Relaxed structures from a DFT study of interstitial Fe at the perfect 60° dislocation in Si (Fd-3m)

They can include metastable forms and reference structures, such as a clean host or a free molecule. Learned potentials proposed many of the starting structures, and made any amorphous part.

The defect in the dipole's cell (FeSi576, charge +1, net moment 3 μB), relaxed in r2SCAN:
577
Lattice="18.2425 -18.9558 -1.0481 21.6862 18.9558 0.6063 0 0 15.3992" pbc="T T T"
Si 23.82 -0.393 -0.181
Si 25.989 0.386 -0.186
Si 17.628 -2.763 -0.061
Si 19.82 -16.201 0.007
Si 22.107 -15.402 0.021
Si 22.264 -5.923 0.049
Si 15.478 -3.599 0.006
Si 22.109 -3.555 -0.033
Si 24.322 -2.736 -0.012
Si 15.48 -15.434 0.064
Si 15.638 -13.083 0.133
Si 22.273 -13.034 0.07
Si 24.547 -12.271 0.111
Si 17.844 -12.25 0.087
Si 17.891 -9.89 0.105
Si 24.594 -9.876 0.108
Si 20.103 -9.084 0.081
Si 13.5 -6.833 0.144
Si 20.051 -6.72 0.05
Si 26.844 -6.65 0.122
Si 15.642 -5.951 0.086
Si 29.102 -3.308 0.14
Si 11.299 -3.18 0.142
Si 13.541 -9.151 0.173
Si 26.85 -9.076 0.167
Si 29.098 -5.762 0.185
Si 11.341 -9.881 0.342
Si 31.54 -2.637 0.348
Si 10.893 -0.932 0.33
Si 32.226 -0.326 0.442
Si 9.129 -6.143 0.481
Si 38.793 -0.426 0.509
Si 34.502 0.396 0.513
Si 6.913 -6.782 0.602
Si 9.143 -3.857 0.586
Si 34.946 2.731 0.726
Si 4.99 -2.745 0.754
Si 30.782 3.838 0.887
Si 33.037 6.769 0.881
Si 5.434 -0.41 0.967
Si 7.71 0.31 1.037
Si 1.143 0.412 0.972
Si 30.825 6.12 1.021
Si 8.399 2.619 1.133
Si 28.596 9.866 1.142
Si 29.044 0.918 1.156
Si 10.841 3.288 1.342
Si 10.841 5.742 1.296
Si 26.459 6.833 1.347
Si 13.086 9.058 1.314
Si 26.39 9.151 1.304
Si 24.3 13.073 1.35
Si 28.623 3.163 1.352
Si 17.672 5.91 1.433
Si 24.272 5.953 1.409
Si 13.093 6.632 1.36
Si 19.882 6.711 1.432
Si 19.833 9.074 1.399
Si 15.342 9.86 1.373
Si 22.041 9.884 1.377
Si 22.094 12.243 1.395
Si 15.39 12.255 1.37
Si 17.663 13.019 1.411
Si 24.457 15.424 1.417
Si 15.619 2.722 1.496
Si 22.293 2.747 1.541
Si 17.826 3.544 1.516
Si 24.45 3.56 1.473
Si 17.831 15.388 1.46
Si 20.116 16.187 1.473
Si 13.975 -0.459 1.674
Si 20.539 -0.413 1.728
Si 16.114 0.386 1.663
Si 22.717 0.407 1.741
Si 27.2 -0.311 1.772
Si 18.755 -15.399 1.944
Si 18.757 -3.568 1.88
Si 25.548 -3.499 1.946
Si 14.377 -2.809 1.926
Si 20.943 -2.76 1.87
Si 16.519 -16.239 1.967
Si 18.929 -13.039 2.001
Si 21.168 -12.238 1.996
Si 21.22 -9.87 2.005
Si 16.797 -9.097 2.035
Si 23.458 -9.081 2.022
Si 16.739 -6.744 2.011
Si 23.421 -6.701 1.986
Si 18.924 -5.928 1.967
Si 25.656 -5.885 2.024
Si 12.364 -3.908 2.046
Si 27.795 -2.623 2.006
Si 14.581 -12.262 2.067
Si 14.613 -9.925 2.094
Si 27.974 -9.923 2.111
Si 30.23 -6.622 2.136
Si 12.437 -6.19 2.122
Si 32.519 -5.883 2.243
Si 10.238 -9.162 2.305
Si 32.64 -3.496 2.281
Si 34.987 -2.763 2.345
Si 31.17 0.712 2.264
Si 10.231 -6.862 2.366
Si 35.498 -0.432 2.434
Si 8.126 -2.951 2.546
Si 37.768 0.379 2.453
Si 5.866 -5.962 2.551
Si 5.939 -3.635 2.647
Si 33.95 3.615 2.665
Si 10.846 -0.899 2.776
Si 31.743 2.937 2.757
Si 34.063 5.943 2.778
Si 2.188 -0.397 2.897
Si 4.477 0.406 2.936
Si 8.568 -0.669 2.958
Si 4.952 2.742 2.993
Si 29.713 6.833 2.98
Si 29.698 9.135 3.038
Si 7.299 3.464 3.059
Si 7.419 5.855 3.092
Si 9.708 6.597 3.197
Si 11.962 9.9 3.221
Si 25.307 9.941 3.229
Si 12.148 2.622 3.322
Si 14.284 5.875 3.306
Si 27.55 6.044 3.257
Si 16.518 6.691 3.346
Si 23.18 6.736 3.346
Si 16.48 9.07 3.308
Si 23.136 9.091 3.292
Si 18.718 9.859 3.325
Si 18.772 12.228 3.334
Si 25.345 12.267 3.259
Si 21.011 13.031 3.331
Si 25.564 2.795 3.417
Si 14.395 3.492 3.385
Si 27.646 3.724 3.386
Si 20.999 5.912 3.361
Si 21.189 15.391 3.388
Si 23.432 16.221 3.371
Si 12.69 0.304 3.502
Si 18.987 2.745 3.463
Si 21.169 3.556 3.452
Si 17.221 -0.426 3.63
Si 19.385 0.399 3.624
Si 23.927 -0.394 3.686
Si 26.093 0.483 3.686
Si 22.11 -3.555 3.816
Si 17.636 -2.768 3.796
Si 24.327 -2.742 3.84
Si 19.82 -16.198 3.858
Si 15.462 -15.433 3.898
Si 22.103 -15.395 3.87
Si 22.272 -13.03 3.919
Si 17.842 -12.252 3.935
Si 20.102 -9.086 3.929
Si 20.051 -6.72 3.896
Si 15.642 -5.957 3.941
Si 22.264 -5.923 3.897
Si 15.489 -3.603 3.851
Si 11.222 -2.999 3.856
Si 15.632 -13.079 3.972
Si 24.545 -12.268 3.958
Si 17.889 -9.891 3.953
Si 24.593 -9.875 3.956
Si 26.848 -9.078 4.016
Si 13.514 -6.873 4.048
Si 26.84 -6.653 3.971
Si 29.091 -5.769 4.033
Si 29.086 -3.32 3.986
Si 13.545 -9.183 4.052
Si 11.339 -9.904 4.196
Si 31.506 -2.644 4.188
Si 32.056 -0.307 4.206
Si 9.138 -6.096 4.318
Si 34.401 0.407 4.322
Si 6.924 -6.753 4.445
Si 9.137 -3.797 4.411
Si 38.804 -0.432 4.364
Si 5.015 -2.747 4.62
Si 34.918 2.733 4.557
Si 33.016 6.743 4.735
Si 1.132 0.418 4.816
Si 30.8 3.784 4.77
Si 5.535 -0.422 4.857
Si 30.802 6.082 4.863
Si 7.88 0.289 4.975
Si 8.432 2.625 4.993
Si 28.601 9.895 4.985
Si 26.424 6.864 5.14
Si 26.395 9.173 5.129
Si 10.856 3.296 5.2
Si 10.847 5.746 5.15
Si 24.303 5.936 5.248
Si 13.097 6.635 5.211
Si 13.088 9.059 5.166
Si 15.343 9.859 5.225
Si 22.045 9.879 5.228
Si 22.098 12.24 5.245
Si 15.392 12.251 5.223
Si 24.308 13.066 5.21
Si 15.61 2.723 5.343
Si 28.719 2.982 5.334
Si 24.445 3.581 5.327
Si 17.672 5.906 5.284
Si 19.885 6.707 5.286
Si 19.834 9.072 5.252
Si 17.665 13.015 5.262
Si 17.834 15.38 5.31
Si 24.473 15.42 5.28
Si 20.116 16.183 5.323
Si 22.298 2.749 5.386
Si 17.824 3.539 5.367
Si 13.844 -0.504 5.497
Si 16.01 0.375 5.498
Si 20.55 -0.417 5.558
Si 22.713 0.406 5.552
Si 18.761 -3.573 5.733
Si 20.944 -2.764 5.72
Si 27.249 -0.324 5.68
Si 16.502 -16.234 5.808
Si 18.746 -15.403 5.792
Si 21.166 -12.242 5.847
Si 23.416 -6.707 5.836
Si 18.931 -5.931 5.818
Si 12.293 -3.738 5.809
Si 25.542 -3.511 5.798
Si 14.38 -2.812 5.763
Si 18.926 -13.043 5.85
Si 14.594 -12.276 5.921
Si 21.216 -9.873 5.856
Si 16.802 -9.096 5.886
Si 23.455 -9.087 5.873
Si 16.747 -6.742 5.862
Si 12.389 -6.063 5.938
Si 25.651 -5.894 5.876
Si 27.789 -2.643 5.859
Si 14.63 -9.95 5.954
Si 27.974 -9.918 5.961
Si 30.23 -6.617 5.985
Si 10.242 -9.143 6.144
Si 32.518 -5.873 6.088
Si 32.64 -3.481 6.122
Si 10.223 -6.841 6.205
Si 34.985 -2.758 6.187
Si 35.459 -0.421 6.244
Si 31.37 0.653 6.223
Si 37.748 0.384 6.283
Si 5.883 -5.956 6.407
Si 8.187 -2.95 6.42
Si 29.092 0.879 6.408
Si 5.983 -3.626 6.512
Si 34 3.622 6.532
Si 31.814 2.935 6.632
Si 34.073 5.948 6.629
Si 2.168 -0.394 6.727
Si 4.438 0.416 6.746
Si 4.95 2.747 6.835
Si 29.71 6.851 6.815
Si 8.77 -0.726 6.916
Si 7.298 3.479 6.9
Si 7.418 5.865 6.938
Si 29.703 9.151 6.876
Si 9.708 6.604 7.046
Si 27.569 3.893 7.136
Si 27.507 6.176 7.063
Si 23.143 9.086 7.144
Si 11.963 9.904 7.071
Si 25.326 9.915 7.087
Si 25.363 12.251 7.115
Si 12.151 2.591 7.181
Si 14.392 3.482 7.238
Si 14.282 5.867 7.158
Si 21.013 5.912 7.214
Si 16.517 6.686 7.196
Si 23.194 6.734 7.168
Si 16.479 9.066 7.159
Si 18.715 9.857 7.175
Si 18.77 12.224 7.185
Si 21.009 13.024 7.18
Si 21.182 15.385 7.236
Si 23.418 16.225 7.213
Si 18.994 2.744 7.312
Si 25.562 2.787 7.252
Si 21.178 3.552 7.301
Si 17.22 -0.421 7.446
Si 12.753 0.278 7.426
Si 23.822 -0.406 7.519
Si 19.396 0.397 7.454
Si 25.961 0.438 7.506
Si 17.628 -2.763 7.639
Si 19.819 -16.201 7.706
Si 22.106 -15.403 7.72
Si 20.049 -6.724 7.75
Si 22.26 -5.928 7.748
Si 15.478 -3.598 7.706
Si 22.106 -3.563 7.666
Si 24.314 -2.742 7.686
Si 15.48 -15.434 7.763
Si 15.639 -13.083 7.83
Si 22.273 -13.034 7.769
Si 17.844 -12.251 7.785
Si 24.547 -12.271 7.811
Si 17.89 -9.892 7.804
Si 24.594 -9.877 7.808
Si 20.101 -9.087 7.78
Si 13.501 -6.833 7.843
Si 26.843 -6.65 7.822
Si 15.643 -5.951 7.785
Si 29.097 -3.306 7.84
Si 11.3 -3.179 7.841
Si 13.542 -9.15 7.872
Si 26.85 -9.076 7.867
Si 29.096 -5.761 7.885
Si 11.343 -9.88 8.039
Si 31.538 -2.637 8.048
Si 10.893 -0.931 8.03
Si 32.229 -0.328 8.142
Si 9.13 -6.141 8.18
Si 38.792 -0.426 8.208
Si 34.503 0.395 8.213
Si 6.914 -6.78 8.302
Si 9.145 -3.855 8.286
Si 34.946 2.73 8.425
Si 4.99 -2.746 8.454
Si 30.795 3.843 8.591
Si 33.026 6.771 8.577
Si 5.434 -0.411 8.667
Si 7.709 0.31 8.737
Si 1.143 0.412 8.67
Si 30.811 6.128 8.699
Si 8.399 2.619 8.832
Si 28.598 9.871 8.837
Si 29.045 0.912 8.853
Si 28.642 3.161 9.034
Si 10.841 3.288 9.041
Si 10.841 5.742 8.995
Si 26.44 6.823 9.038
Si 13.087 9.058 9.014
Si 26.4 9.14 9.007
Si 24.301 13.07 9.047
Si 17.675 5.909 9.133
Si 24.304 5.93 9.082
Si 13.094 6.632 9.059
Si 19.885 6.711 9.128
Si 19.834 9.073 9.099
Si 15.342 9.86 9.073
Si 22.045 9.877 9.072
Si 22.096 12.238 9.094
Si 15.39 12.255 9.07
Si 17.664 13.019 9.11
Si 24.457 15.421 9.116
Si 15.621 2.722 9.195
Si 22.307 2.744 9.242
Si 17.829 3.544 9.214
Si 24.456 3.579 9.169
Si 17.831 15.388 9.159
Si 20.116 16.187 9.172
Si 13.975 -0.459 9.374
Si 20.538 -0.416 9.427
Si 16.114 0.386 9.363
Si 22.714 0.402 9.434
Si 27.184 -0.298 9.453
Si 18.756 -15.4 9.643
Si 18.757 -3.57 9.58
Si 25.545 -3.5 9.643
Si 14.378 -2.809 9.626
Si 20.941 -2.763 9.569
Si 16.519 -16.239 9.667
Si 18.929 -13.04 9.7
Si 21.168 -12.239 9.695
Si 21.219 -9.871 9.705
Si 16.797 -9.098 9.735
Si 23.458 -9.082 9.722
Si 16.739 -6.745 9.711
Si 23.42 -6.702 9.685
Si 18.923 -5.93 9.667
Si 25.655 -5.885 9.723
Si 12.365 -3.907 9.746
Si 27.786 -2.612 9.7
Si 14.583 -12.262 9.763
Si 14.613 -9.926 9.793
Si 27.974 -9.923 9.811
Si 30.23 -6.622 9.834
Si 12.437 -6.189 9.821
Si 32.519 -5.882 9.943
Si 10.239 -9.161 10.002
Si 32.64 -3.496 9.98
Si 34.987 -2.763 10.045
Si 31.169 0.707 9.963
Si 10.231 -6.861 10.065
Si 35.499 -0.433 10.134
Si 8.126 -2.951 10.246
Si 37.769 0.38 10.153
Si 5.866 -5.962 10.251
Si 5.939 -3.635 10.347
Si 33.955 3.612 10.369
Si 10.846 -0.899 10.475
Si 31.75 2.932 10.456
Si 34.065 5.942 10.466
Si 2.188 -0.397 10.596
Si 4.477 0.406 10.635
Si 8.568 -0.669 10.658
Si 4.951 2.743 10.693
Si 29.714 6.834 10.671
Si 29.699 9.135 10.733
Si 7.298 3.464 10.759
Si 7.419 5.856 10.792
Si 27.55 6.045 10.944
Si 9.708 6.597 10.897
Si 11.962 9.9 10.92
Si 25.308 9.94 10.924
Si 12.148 2.622 11.022
Si 14.284 5.874 11.005
Si 16.518 6.69 11.044
Si 23.176 6.733 10.984
Si 16.48 9.07 11.008
Si 23.137 9.09 10.995
Si 18.718 9.859 11.024
Si 18.772 12.228 11.033
Si 25.345 12.267 10.958
Si 21.011 13.031 11.028
Si 25.567 2.797 11.107
Si 14.395 3.492 11.084
Si 21.171 3.556 11.145
Si 27.649 3.725 11.063
Si 20.996 5.912 11.063
Si 21.189 15.391 11.086
Si 23.432 16.222 11.069
Si 12.69 0.304 11.202
Si 18.989 2.744 11.162
Si 17.221 -0.426 11.33
Si 19.384 0.397 11.322
Si 23.926 -0.392 11.382
Si 26.091 0.487 11.379
Si 22.111 -3.555 11.515
Si 17.636 -2.769 11.495
Si 24.327 -2.74 11.538
Si 19.82 -16.197 11.558
Si 15.465 -15.433 11.599
Si 22.103 -15.395 11.569
Si 22.271 -13.029 11.618
Si 17.842 -12.252 11.634
Si 20.102 -9.085 11.628
Si 20.051 -6.72 11.596
Si 15.642 -5.957 11.641
Si 22.265 -5.923 11.596
Si 15.489 -3.603 11.551
Si 11.222 -3 11.555
Si 15.632 -13.079 11.67
Si 24.545 -12.267 11.658
Si 17.89 -9.891 11.653
Si 24.593 -9.874 11.656
Si 26.848 -9.077 11.715
Si 13.514 -6.873 11.748
Si 26.84 -6.651 11.67
Si 29.091 -5.767 11.73
Si 29.085 -3.317 11.678
Si 13.547 -9.183 11.752
Si 11.34 -9.904 11.893
Si 31.506 -2.643 11.887
Si 32.057 -0.306 11.905
Si 9.138 -6.097 12.017
Si 34.402 0.407 12.023
Si 6.923 -6.755 12.145
Si 9.136 -3.798 12.11
Si 38.804 -0.432 12.064
Si 5.015 -2.746 12.32
Si 34.923 2.731 12.259
Si 33.034 6.744 12.428
Si 1.132 0.418 12.515
Si 30.801 3.779 12.467
Si 30.825 6.075 12.535
Si 5.535 -0.422 12.557
Si 7.88 0.289 12.675
Si 8.432 2.625 12.693
Si 28.6 9.89 12.681
Si 10.847 5.746 12.85
Si 26.437 6.872 12.835
Si 26.389 9.183 12.832
Si 10.856 3.296 12.9
Si 24.268 5.968 12.919
Si 13.097 6.634 12.91
Si 13.088 9.059 12.865
Si 15.343 9.859 12.924
Si 22.042 9.883 12.924
Si 22.096 12.244 12.944
Si 15.392 12.251 12.922
Si 24.306 13.069 12.907
Si 15.608 2.722 13.042
Si 28.704 2.999 13.026
Si 24.448 3.556 13.028
Si 17.669 5.906 12.984
Si 19.881 6.708 12.984
Si 19.832 9.072 12.952
Si 17.665 13.015 12.961
Si 17.834 15.38 13.01
Si 24.472 15.423 12.979
Si 20.116 16.184 13.021
Si 22.289 2.754 13.088
Si 17.823 3.538 13.064
Si 13.843 -0.505 13.197
Si 16.009 0.374 13.198
Si 22.713 0.412 13.247
Si 20.55 -0.415 13.258
Si 18.762 -3.572 13.433
Si 20.946 -2.762 13.419
Si 27.264 -0.325 13.363
Si 16.504 -16.234 13.509
Si 18.748 -15.403 13.492
Si 21.166 -12.241 13.547
Si 23.418 -6.704 13.536
Si 18.932 -5.93 13.518
Si 12.291 -3.74 13.509
Si 25.545 -3.506 13.496
Si 14.379 -2.814 13.463
Si 18.925 -13.042 13.55
Si 14.598 -12.276 13.621
Si 21.217 -9.872 13.555
Si 16.803 -9.096 13.586
Si 23.456 -9.085 13.573
Si 16.748 -6.741 13.562
Si 12.388 -6.066 13.637
Si 25.653 -5.89 13.576
Si 27.796 -2.645 13.557
Si 14.631 -9.95 13.654
Si 27.974 -9.918 13.66
Si 30.23 -6.616 13.683
Si 10.243 -9.147 13.843
Si 32.518 -5.873 13.788
Si 32.64 -3.481 13.82
Si 10.221 -6.843 13.904
Si 34.986 -2.758 13.887
Si 35.46 -0.421 13.944
Si 31.368 0.657 13.921
Si 37.748 0.384 13.983
Si 5.884 -5.954 14.106
Si 8.188 -2.95 14.119
Si 29.09 0.896 14.108
Si 5.983 -3.624 14.211
Si 34.001 3.623 14.231
Si 31.813 2.937 14.332
Si 34.077 5.948 14.329
Si 2.168 -0.393 14.427
Si 4.438 0.417 14.445
Si 4.951 2.748 14.534
Si 29.79 6.848 14.505
Si 8.77 -0.726 14.615
Si 7.298 3.479 14.6
Si 7.418 5.866 14.637
Si 29.699 9.152 14.575
Si 9.708 6.604 14.745
Si 27.565 3.902 14.843
Fe 25.454 5.173 14.849
Si 27.577 6.256 14.771
Si 23.143 9.11 14.843
Si 11.963 9.905 14.769
Si 25.325 9.929 14.785
Si 25.362 12.263 14.814
Si 12.15 2.591 14.88
Si 14.391 3.481 14.937
Si 14.28 5.867 14.858
Si 20.999 5.905 14.915
Si 16.514 6.686 14.895
Si 23.165 6.762 14.867
Si 16.477 9.066 14.858
Si 18.714 9.858 14.875
Si 18.769 12.225 14.884
Si 21.007 13.027 14.879
Si 21.181 15.387 14.935
Si 23.417 16.226 14.912
Si 18.986 2.742 15.011
Si 25.521 2.718 14.952
Si 21.169 3.55 15.001
Si 17.219 -0.422 15.146
Si 12.753 0.277 15.125
Si 19.396 0.397 15.154
